Relaxed surfaces of HfSe3 (P21/m)

Miller indices refer to the conventional cell with roughly a = 5.5 Å, b = 3.7 Å, c = 9.6 Å, beta = 97.5°. A slab's termination, or an adsorbate's site, needn't be the most stable one. Unless it was free, the lattice is the bulk crystal's, which may come from another functional.

A (001) slab (2 Hf and 6 Se atoms), relaxed in RPBE:
8
Lattice="3.7238 0 0 0 5.4048 0 0 0 21.2433" pbc="T T F"
Se 2.793 0.788 7.457
Se 2.793 3.178 7.462
Hf 0.931 1.98 9.111
Se 0.931 4.684 10.127
Se 2.793 1.981 11.116
Hf 2.793 4.684 12.132
Se 0.931 0.472 13.787
Se 0.931 3.487 13.782

A (001) slab with C added as an adsorbate (1 C, 4 Hf and 12 Se atoms), relaxed in RPBE with the first 8 atoms held:
17
Lattice="3.7238 5.4048 0 -3.7238 5.4048 0 0 0 21.2433" pbc="T T F"
Se -0.931 3.178 6.212
Se -0.931 6.193 6.207
Se 2.793 6.193 6.207
Se -0.931 8.583 6.212
Hf 0.931 1.98 7.861
Hf 0.931 7.385 7.861
Se -2.793 4.684 8.877
Se 0.931 4.684 8.877
Se -0.939 1.976 9.874
Se -0.905 7.356 9.915
Hf 2.853 4.687 10.817
Hf -1.109 4.577 10.944
C 0.595 9.476 12.448
Se -2.811 6.032 12.492
Se 1.115 5.423 12.699
Se -1.657 3.074 13.185
Se -1.195 8.826 13.25

A (001) slab with C added as an adsorbate (1 C, 4 Hf and 12 Se atoms), relaxed in RPBE with the first 8 atoms held:
17
Lattice="3.7238 5.4048 0 -3.7238 5.4048 0 0 0 21.2433" pbc="T T F"
Se -0.931 3.178 6.212
Se -0.931 6.193 6.207
Se 2.793 6.193 6.207
Se -0.931 8.583 6.212
Hf 0.931 1.98 7.861
Hf 0.931 7.385 7.861
Se -2.793 4.684 8.877
Se 0.931 4.684 8.877
Se -0.938 1.985 9.865
Se -0.919 7.392 9.863
Hf -0.915 4.677 10.91
Hf 2.78 4.678 10.91
Se -2.794 6.182 12.286
Se 0.933 8.71 12.506
Se 0.932 3.49 12.587
Se 0.928 5.892 12.563
C -2.804 4.841 13.65

A (001) slab with C added as an adsorbate (1 C, 4 Hf and 12 Se atoms), relaxed in RPBE with the first 8 atoms held:
17
Lattice="3.7238 5.4048 0 -3.7238 5.4048 0 0 0 21.2433" pbc="T T F"
Se -0.931 3.178 6.212
Se -0.931 6.193 6.207
Se 2.793 6.193 6.207
Se -0.931 8.583 6.212
Hf 0.931 1.98 7.861
Hf 0.931 7.385 7.861
Se -2.793 4.684 8.877
Se 0.931 4.684 8.877
Se -0.916 2.134 9.782
Se -0.924 7.096 9.905
Hf 2.717 5.159 10.92
Hf -0.952 4.564 10.952
C -0.89 8.436 11.329
Se 1.195 3.034 12.482
Se 0.698 8.42 12.52
Se -2.767 5.765 12.643
Se 0.856 5.788 12.696

A (001) slab (4 Hf and 12 Se atoms), relaxed in RPBE with the first 8 atoms held:
16
Lattice="3.7238 5.4048 0 -3.7238 5.4048 0 0 0 21.2433" pbc="T T F"
Se -0.931 3.178 6.212
Se -0.931 6.193 6.207
Se 2.793 6.193 6.207
Se -0.931 8.583 6.212
Hf 0.931 1.98 7.861
Hf 0.931 7.385 7.861
Se -2.793 4.684 8.877
Se 0.931 4.684 8.877
Se -0.93 1.979 9.867
Se -0.93 7.386 9.867
Hf -0.931 4.683 10.881
Hf 2.795 4.683 10.884
Se 0.949 3.496 12.541
Se -2.809 5.881 12.526
Se 0.91 5.881 12.524
Se 0.953 8.9 12.542

A (001) slab with H added as an adsorbate (1 H, 4 Hf and 12 Se atoms), relaxed in RPBE with the first 8 atoms held:
17
Lattice="3.7238 5.4048 0 -3.7238 5.4048 0 0 0 21.2433" pbc="T T F"
Se -0.931 3.178 6.212
Se -0.931 6.193 6.207
Se 2.793 6.193 6.207
Se -0.931 8.583 6.212
Hf 0.931 1.98 7.861
Hf 0.931 7.385 7.861
Se -2.793 4.684 8.877
Se 0.931 4.684 8.877
Se -0.92 1.985 9.849
Se -0.942 7.39 9.849
Hf -0.89 4.676 10.903
Hf 2.752 4.674 10.903
Se -2.796 6.196 12.39
Se 0.932 8.82 12.427
Se 0.932 6.059 12.476
Se 0.931 3.509 12.604
H -2.8 5.854 13.836

A (001) slab with H added as an adsorbate (1 H, 4 Hf and 12 Se atoms), relaxed in RPBE with the first 8 atoms held:
17
Lattice="3.7238 5.4048 0 -3.7238 5.4048 0 0 0 21.2433" pbc="T T F"
Se -0.931 3.178 6.212
Se -0.931 6.193 6.207
Se 2.793 6.193 6.207
Se -0.931 8.583 6.212
Hf 0.931 1.98 7.861
Hf 0.931 7.385 7.861
Se -2.793 4.684 8.877
Se 0.931 4.684 8.877
Se -0.951 1.988 9.88
Se -0.925 7.394 9.864
Hf 2.852 4.693 10.848
Hf -0.939 4.707 10.887
Se 0.918 3.508 12.505
Se -2.78 6.056 12.52
Se 0.901 8.907 12.549
H 2.218 6.199 12.613
Se 0.716 6.131 12.871

A (001) slab (2 Hf and 6 Se atoms), relaxed in r2SCAN+rVV10:
8
Lattice="3.7261 0 0 0 5.4044 0 0 0 21.2033" pbc="T T F"
Se 2.795 0.799 7.52
Se 2.795 3.158 7.517
Hf 0.932 1.98 9.133
Se 0.932 4.683 10.107
Se 2.795 1.982 11.096
Hf 2.795 4.685 12.07
Se 0.932 0.461 13.683
Se 0.932 3.507 13.686

A (001) slab with CO added as an adsorbate (1 C, 4 Hf, 1 O and 12 Se atoms), relaxed in r2SCAN+rVV10 with the first 8 atoms held:
18
Lattice="3.7261 5.4044 0 -3.7261 5.4044 0 0 0 21.2033" pbc="T T F"
Se -0.932 3.158 6.267
Se -0.932 6.204 6.27
Se 2.795 6.204 6.27
Se -0.932 8.563 6.267
Hf 0.932 1.98 7.883
Hf 0.932 7.385 7.883
Se -2.795 4.683 8.857
Se 0.932 4.683 8.857
Se -0.931 1.978 9.847
Se -0.931 7.383 9.847
Hf -0.931 4.685 10.818
Hf 2.794 4.682 10.822
Se 0.929 3.488 12.413
Se 0.936 8.892 12.411
Se -2.796 5.844 12.456
Se 0.932 5.844 12.457
C -0.925 8.738 15.422
O 2.805 4.449 15.59
